Relaxed crystal structures

RhNb2O7 (P4/mbm), relaxed in r2SCAN+rVV10:
{"group": "P4/mbm", "cell": {"a": 8.194, "c": 3.789}, "sites": [["Rh", "2c", 0, 0.5, 0.5], ["Nb", "4h", 0.2396, 0.7396, 0.5], ["O", "2d", 0, 0.5, 0], ["O", "4g", 0.2601, 0.7601, 0], ["O", "8j", 0.0017, 0.7479, 0.5]]}

RhNb2O7 (C2/c), relaxed in r2SCAN+rVV10:
{"group": "C2/c", "cell": {"a": 17.391, "b": 4.784, "c": 5.457, "beta": 90.4}, "sites": [["Rh", "4c", 0.25, 0.25, 0], ["Nb", "8f", 0.4013, 0.2411, 0.6621], ["O", "8f", 0.2898, 0.5716, 0.1933], ["O", "8f", 0.3531, 0.9308, 0.4945], ["O", "8f", 0.4237, 0.5603, 0.8898], ["O", "4e", 0, 0.4075, 0.25]]}

RhNb2O7 (Pnna), relaxed in r2SCAN+rVV10:
{"group": "Pnna", "cell": {"a": 5.571, "b": 17.454, "c": 4.708}, "sites": [["Rh", "4d", 0.4991, 0.25, 0.25], ["Nb", "8e", 0.1817, 0.4015, 0.2435], ["O", "8e", 0.7305, 0.2956, 0.5247], ["O", "8e", 0.9897, 0.3497, 0.958], ["O", "8e", 0.4306, 0.4274, 0.534], ["O", "4c", 0.25, 0, 0.4204]]}

RhNb2O7 (P1), relaxed in r2SCAN+rVV10:
{"group": "P1", "cell": {"a": 3.854, "b": 10.356, "c": 11.324, "alpha": 66.09, "beta": 80.25, "gamma": 79.29}, "sites": [["Rh", "1a", 0, 0, 0], ["Rh", "1a", 0.1543, 0.9155, 0.7762], ["Rh", "1a", 0.3792, 0.2205, 0.0219], ["Nb", "1a", 0.1264, 0.4608, 0.384], ["Nb", "1a", 0.1965, 0.5935, 0.0188], ["Nb", "1a", 0.2515, 0.0808, 0.4085], ["Nb", "1a", 0.7861, 0.6857, 0.7429], ["Nb", "1a", 0.8956, 0.8378, 0.3623], ["Nb", "1a", 0.9704, 0.3041, 0.7593], ["O", "1a", 0.0346, 0.3605, 0.5878], ["O", "1a", 0.0492, 0.0975, 0.8039], ["O", "1a", 0.1071, 0.8243, 0.9625], ["O", "1a", 0.1363, 0.5578, 0.192], ["O", "1a", 0.1725, 0.2733, 0.3765], ["O", "1a", 0.2018, 0.0102, 0.5826], ["O", "1a", 0.2543, 0.7055, 0.787], ["O", "1a", 0.2842, 0.4168, 0.0168], ["O", "1a", 0.3251, 0.1519, 0.1959], ["O", "1a", 0.3658, 0.8774, 0.3844], ["O", "1a", 0.4458, 0.2975, 0.8131], ["O", "1a", 0.48, 0.0332, 0.0064], ["O", "1a", 0.5888, 0.4548, 0.3961], ["O", "1a", 0.6739, 0.8863, 0.7661], ["O", "1a", 0.7066, 0.6254, 0.9646], ["O", "1a", 0.783, 0.0447, 0.3829], ["O", "1a", 0.8292, 0.7672, 0.5721], ["O", "1a", 0.8667, 0.4944, 0.7728], ["O", "1a", 0.9028, 0.2047, 0.9905], ["O", "1a", 0.9516, 0.904, 0.1886], ["O", "1a", 0.975, 0.6442, 0.3997]]}

RhNb2O7 (P21/c), relaxed in r2SCAN+rVV10:
{"group": "P2_1/c", "cell": {"a": 34.733, "b": 4.772, "c": 5.467, "beta": 90.81}, "sites": [["Rh", "4e", 0.0353, -0.0005, 0.8356], ["Rh", "4e", 0.1055, 0.0048, 0.5068], ["Nb", "4e", 0.1816, 0.9904, 0.1714], ["Nb", "4e", 0.2805, 0.9869, 0.3508], ["Nb", "4e", 0.3608, 0.013, -0.0012], ["Nb", "4e", 0.4599, 0.0129, 0.176], ["O", "4e", 0.0159, 0.6773, 0.6418], ["O", "4e", 0.0546, 0.3213, 0.0296], ["O", "4e", 0.0864, 0.6796, 0.3118], ["O", "4e", 0.1259, 0.3239, 0.7005], ["O", "4e", 0.1572, 0.6795, 0.0015], ["O", "4e", 0.1928, 0.31, 0.4009], ["O", "4e", 0.2309, 0.841, 0.2619], ["O", "4e", 0.2696, 0.3108, 0.1205], ["O", "4e", 0.3051, 0.6741, 0.5164], ["O", "4e", 0.3362, 0.3258, 0.8333], ["O", "4e", 0.3717, 0.6892, 0.2292], ["O", "4e", 0.4103, 0.159, 0.0874], ["O", "4e", 0.4489, 0.6892, 0.9457], ["O", "4e", 0.4845, 0.3258, 0.3416]]}

RhNb2O7 (C2221), relaxed in r2SCAN+rVV10:
{"group": "C222_1", "cell": {"a": 20.951, "b": 4.712, "c": 4.614}, "sites": [["Rh", "4a", 0.784, 0, 0], ["Nb", "4a", 0.9375, 0, 0], ["Nb", "4a", 0.6355, 0, 0], ["O", "4b", 0, 0.1625, 0.25], ["O", "8c", 0.8568, 0.186, 0.2141], ["O", "8c", 0.7133, 0.1895, 0.2104], ["O", "8c", 0.5769, 0.1892, 0.2378]]}

RhNb2O7 (P1), relaxed in r2SCAN+rVV10:
{"group": "P1", "cell": {"a": 9.112, "b": 4.786, "c": 5.446, "alpha": 89.85, "beta": 90.86, "gamma": 74.79}, "sites": [["Rh", "1a", 0.5, 0, 0], ["Rh", "1a", 0.7835, 0.8561, 0.706], ["Nb", "1a", 0.191, 0.1622, 0.3154], ["Nb", "1a", 0.4986, 0.5227, 0.4981], ["Nb", "1a", 0.8097, 0.3212, 0.1964], ["Nb", "1a", 0.1831, 0.6413, 0.818], ["O", "1a", 0.5711, 0.288, 0.2046], ["O", "1a", 0.5797, 0.1247, 0.7044], ["O", "1a", 0.4242, 0.7116, 0.8045], ["O", "1a", 0.4182, 0.8731, 0.3069], ["O", "1a", 0.7021, 0.5748, 0.5034], ["O", "1a", 0.7021, 0.7193, 1.0006], ["O", "1a", 0.2961, 0.4236, 0.4995], ["O", "1a", 0.2916, 0.285, -0.0034], ["O", "1a", 0.8454, 0.1354, 0.9025], ["O", "1a", 0.8442, 0.0094, 0.4052], ["O", "1a", 0.1516, 0.8677, 0.0991], ["O", "1a", 0.1566, 0.9834, 0.5968], ["O", "1a", -0.0003, 0.4189, 0.2481], ["O", "1a", -0.0054, 0.6024, 0.7485]]}

RhNb2O7 (Pnma), relaxed in r2SCAN+rVV10:
{"group": "Pnma", "cell": {"a": 5.456, "b": 17.573, "c": 4.783}, "sites": [["Rh", "4a", 0, 0, 0], ["Nb", "8d", 0.6644, 0.1498, 0.9915], ["O", "8d", 0.1916, 0.0389, 0.3223], ["O", "8d", 0.4945, 0.1026, 0.6801], ["O", "8d", 0.8886, 0.1707, 0.3099], ["O", "4c", 0.7235, 0.25, 0.8493]]}

RhNb2O7 (P42/mnm), relaxed in r2SCAN+rVV10:
{"group": "P4_2/mnm", "cell": {"a": 4.668, "c": 21.473}, "sites": [["Nb", "4e", 0, 0, 0.138], ["Rh", "4e", 0, 0, 0.283], ["Nb", "4e", 0, 0, 0.4323], ["O", "4f", 0.3106, 0.3106, 0], ["O", "8j", 0.2992, 0.2992, 0.1458], ["O", "8j", 0.2999, 0.2999, 0.2858], ["O", "8j", 0.2884, 0.2884, 0.4197]]}

TiNb2O7 (P21/c), no spin, relaxed in r2SCAN+rVV10:
{"group": "P2_1/c", "cell": {"a": 34.513, "b": 4.794, "c": 5.508, "beta": 89.63}, "sites": [["Ti", "4e", 0.0352, -0.0134, 0.8393], ["Ti", "4e", 0.1046, 0.0063, 0.5283], ["Nb", "4e", 0.1806, 0.9918, 0.2169], ["Nb", "4e", 0.28, 0.9884, 0.3849], ["Nb", "4e", 0.3602, 0.0115, 0.0188], ["Nb", "4e", 0.4599, 0.0114, 0.1831], ["O", "4e", 0.0146, 0.6871, 0.6407], ["O", "4e", 0.0555, 0.3161, 0.0605], ["O", "4e", 0.0848, 0.6868, 0.3436], ["O", "4e", 0.1255, 0.3216, 0.7534], ["O", "4e", 0.1556, 0.6799, 0.0538], ["O", "4e", 0.1925, 0.3091, 0.4493], ["O", "4e", 0.2302, 0.8428, 0.3033], ["O", "4e", 0.2691, 0.3089, 0.1527], ["O", "4e", 0.3045, 0.6757, 0.5466], ["O", "4e", 0.3358, 0.3243, 0.8572], ["O", "4e", 0.3713, 0.691, 0.251], ["O", "4e", 0.4101, 0.1569, 0.1009], ["O", "4e", 0.4488, 0.691, 0.9509], ["O", "4e", 0.4844, 0.3242, 0.3447]]}

TiNb2O7 (C2/c), no spin, relaxed in r2SCAN+rVV10:
{"group": "C2/c", "cell": {"a": 17.126, "b": 4.816, "c": 5.508, "beta": 89.42}, "sites": [["Ti", "4c", 0.25, 0.25, 0], ["Nb", "8f", 0.4, 0.2465, 0.6649], ["O", "8f", 0.2896, 0.5717, 0.204], ["O", "8f", 0.3514, 0.9284, 0.5037], ["O", "8f", 0.4247, 0.5624, 0.894], ["O", "4e", 0, 0.4021, 0.25]]}
